Relaxed crystal structures

BaZnOS (Cmcm), relaxed in r2SCAN+rVV10:
{"group": "Cmcm", "cell": {"a": 3.939, "b": 12.813, "c": 6.09}, "sites": [["Ba", "4c", 0, 0.3931, 0.25], ["Zn", "4c", 0, 0.0981, 0.25], ["O", "4a", 0, 0, 0], ["S", "4c", 0, 0.6932, 0.25]]}

ZnCN2 (I-42d), relaxed in r2SCAN+rVV10:
{"group": "I-42d", "cell": {"a": 8.674, "c": 5.447}, "sites": [["Zn", "8d", 0.0466, 0.25, 0.125], ["C", "8d", 0.5659, 0.25, 0.125], ["N", "16e", 0.0701, 0.6919, 0.4204]]}

Ba2ZnO3 (C2/c), relaxed in r2SCAN+rVV10:
{"group": "C2/c", "cell": {"a": 5.797, "b": 11.322, "c": 12.558, "beta": 93.43}, "sites": [["Ba", "8f", 0.2321, 0.2049, 0.3472], ["Ba", "8f", 0.2418, 0.1039, 0.925], ["Zn", "8f", 0.2288, 0.4985, 0.8363], ["O", "4e", 0, 0.0016, 0.25], ["O", "4e", 0, 0.4048, 0.25], ["O", "8f", 0.1836, 0.3295, 0.8667], ["O", "8f", 0.229, 0.0987, 0.5347]]}

Li3Zn2SbO6 (C2/m), relaxed in r2SCAN+rVV10:
{"group": "C2/m", "cell": {"a": 5.228, "b": 9.011, "c": 5.152, "beta": 110.18}, "sites": [["Li", "2a", 0, 0, 0], ["Li", "4g", 0, 0.3286, 0], ["Zn", "4h", 0, 0.1664, 0.5], ["Sb", "2d", 0, 0.5, 0.5], ["O", "4i", 0.2628, 0, 0.7298], ["O", "8j", 0.2356, 0.3422, 0.7368]]}

Zn4Si2O7(OH)2·H2O (Imm2), relaxed in r2SCAN+rVV10:
{"group": "Imm2", "cell": {"a": 8.388, "b": 10.7, "c": 5.061}, "sites": [["Zn", "8e", 0.2038, 0.1614, 0], ["H", "4c", 0.3799, 0, 0.1769], ["H", "4c", 0.4107, 0, 0.6499], ["Si", "4d", 0, 0.1461, 0.5072], ["O", "2a", 0, 0, 0.5985], ["O", "2b", 0, 0.5, 0.0276], ["O", "4c", 0.307, 0, 0.0284], ["O", "4d", 0, 0.1634, 0.1895], ["O", "8e", 0.1608, 0.2058, 0.6336]]}

BaZnO2 (P3121), relaxed in r2SCAN+rVV10:
{"group": "P3_121", "cell": {"a": 5.855, "c": 6.701}, "sites": [["Ba", "3a", 0.3456, 0, "1/3"], ["Zn", "3b", 0.4147, 0, "5/6"], ["O", "6c", 0.1263, 0.7026, 0.9592]]}

SrZnO2 (Pnma), relaxed in r2SCAN+rVV10:
{"group": "Pnma", "cell": {"a": 5.783, "b": 3.326, "c": 11.286}, "sites": [["Sr", "4c", 0.1904, 0.25, 0.1314], ["Zn", "4c", 0.2971, 0.25, 0.8697], ["O", "4c", 0.0515, 0.25, 0.7422], ["O", "4c", 0.2598, 0.25, 0.4595]]}

Sr2ZnS3 (Pnma), relaxed in r2SCAN+rVV10:
{"group": "Pnma", "cell": {"a": 8.431, "b": 4.055, "c": 16.346}, "sites": [["Sr", "4c", 0.0795, 0.25, 0.2144], ["Sr", "4c", 0.2424, 0.25, 0.9577], ["Zn", "4c", 0.1282, 0.25, 0.6337], ["S", "4c", 0.0064, 0.25, 0.4009], ["S", "4c", 0.1827, 0.25, 0.774], ["S", "4c", 0.3751, 0.25, 0.5718]]}

CaZnOS (P63mc), relaxed in r2SCAN+rVV10:
{"group": "P6_3mc", "cell": {"a": 3.739, "c": 11.266}, "sites": [["Ca", "2b", "1/3", "2/3", 0], ["Zn", "2a", 0, 0, 0.2297], ["O", "2a", 0, 0, 0.0617], ["S", "2b", "1/3", "2/3", 0.3117]]}

Zn2PN3 (Cmc21), relaxed in r2SCAN+rVV10:
{"group": "Cmc2_1", "cell": {"a": 9.305, "b": 5.435, "c": 4.921}, "sites": [["Zn", "8b", 0.1648, 0.1593, 0], ["P", "4a", 0, 0.34, 0.4877], ["N", "4a", 0, 0.3806, 0.8343], ["N", "8b", 0.1447, 0.1957, 0.4043]]}

Zn2GeSiN4 (P21), relaxed in r2SCAN+rVV10:
{"group": "P2_1", "cell": {"a": 5.33, "b": 5.088, "c": 6.328, "beta": 90.26}, "sites": [["Zn", "2a", 0.0783, 0, 0.3721], ["Zn", "2a", 0.4108, 0.5009, 0.8788], ["Ge", "2a", 0.4243, 0.5029, 0.3705], ["Si", "2a", 0.0744, -0.0011, 0.8786], ["N", "2a", 0.0576, 0.3425, 0.9033], ["N", "2a", 0.0907, 0.4003, 0.3485], ["N", "2a", 0.3868, 0.8987, 0.8605], ["N", "2a", 0.4358, 0.8654, 0.3876]]}

Li3Mg2SbO6 (C2/m), relaxed in r2SCAN+rVV10:
{"group": "C2/m", "cell": {"a": 5.184, "b": 8.965, "c": 5.14, "beta": 109.81}, "sites": [["Li", "2a", 0, 0, 0], ["Li", "4g", 0, 0.3311, 0], ["Mg", "4h", 0, 0.1665, 0.5], ["Sb", "2d", 0, 0.5, 0.5], ["O", "4i", 0.2574, 0, 0.7276], ["O", "8j", 0.2366, 0.3402, 0.7314]]}
